Relaxed crystal structures

Ba2Be2O(BO3)2 (P312), relaxed in r2SCAN:
{"group": "P312", "cell": {"a": 4.802, "c": 8.094}, "sites": [["Ba", "1e", "2/3", "1/3", 0], ["Ba", "1f", "2/3", "1/3", 0.5], ["Be", "2g", 0, 0, 0.3037], ["B", "2h", "1/3", "2/3", 0.2361], ["O", "1b", 0, 0, 0.5], ["O", "6l", 0.2751, 0.3557, 0.233]]}

BaBeB2O5 (P21), relaxed in r2SCAN:
{"group": "P2_1", "cell": {"a": 4.688, "b": 4.442, "c": 10.132, "beta": 104.11}, "sites": [["Ba", "2a", 0.6444, 0.12, 0.7561], ["Be", "2a", 0.2539, 0.6549, 0.8642], ["B", "2a", 0.1695, 0.1272, -0.0017], ["B", "2a", 0.0355, 0.6442, 0.5709], ["O", "2a", 0.0961, 0.5458, 0.6972], ["O", "2a", 0.2028, 0.0053, 0.8736], ["O", "2a", 0.5946, 0.5957, 0.8822], ["O", "2a", 0.1008, 0.4746, 0.9708], ["O", "2a", 0.036, 0.9581, 0.5449]]}

Ba2ZrB4O10 (C2), relaxed in r2SCAN:
{"group": "C2", "cell": {"a": 19.843, "b": 4.246, "c": 4.389, "beta": 102.03}, "sites": [["Ba", "4c", 0.1041, 0, 0.5873], ["Zr", "2a", 0, 0.486, 0], ["B", "4c", 0.1777, 0.5459, 0.105], ["B", "4c", 0.2491, 0.0207, 0.3231], ["O", "2a", 0, 0.9772, 0], ["O", "2b", 0, 0.4813, 0.5], ["O", "4c", 0.1073, 0.4626, 0.1122], ["O", "4c", 0.1863, 0.8811, 0.1703], ["O", "4c", 0.1906, 0.4744, 0.8004], ["O", "4c", 0.2332, 0.376, 0.3526]]}

BaZrB2O6 (P21), relaxed in r2SCAN:
{"group": "P2_1", "cell": {"a": 4.37, "b": 4.243, "c": 12.158, "beta": 98}, "sites": [["Ba", "2a", 0.1469, 0, 0.7624], ["Zr", "2a", 0.6174, 0.4854, 0.5984], ["B", "2a", 0.6278, 0.5455, 0.8838], ["B", "2a", 0.8239, 0.0214, 0.9978], ["O", "2a", 0.652, 0.4622, 0.7694], ["O", "2a", 0.6937, 0.881, 0.896], ["O", "2a", 0.3199, 0.4742, 0.9055], ["O", "2a", 0.8574, 0.3764, 0.9727], ["O", "2a", 0.5469, 0.9845, 0.5783], ["O", "2a", 0.0674, 0.4884, 0.6135]]}

BaZrB2O6 (C2), relaxed in r2SCAN:
{"group": "C2", "cell": {"a": 24.17, "b": 4.188, "c": 4.374, "beta": 89.25}, "sites": [["Ba", "4c", 0.1312, 0, 0.2334], ["Zr", "4c", 0.0496, 0.4913, 0.7467], ["B", "4c", 0.192, 0.5493, 0.6761], ["B", "4c", 0.2494, 0.0256, 0.8243], ["O", "4c", 0.1353, 0.4631, 0.7537], ["O", "4c", 0.199, 0.8866, 0.7325], ["O", "4c", 0.2017, 0.4755, 0.3572], ["O", "4c", 0.2369, 0.3815, 0.8672], ["O", "4c", 0.0394, 0.4806, 0.247], ["O", "4c", 0.0574, 0.9746, 0.7431]]}

Ba3Zr3O6(BO3)2 (P-62m), relaxed in r2SCAN:
{"group": "P-62m", "cell": {"a": 9.071, "c": 4.063}, "sites": [["Ba", "3g", 0.591, 0, 0.5], ["Zr", "3f", 0.243, 0, 0], ["B", "2c", "1/3", "2/3", 0], ["O", "3g", 0.277, 0, 0.5], ["O", "3f", 0.7968, 0, 0], ["O", "6j", 0.5207, 0.178, 0]]}
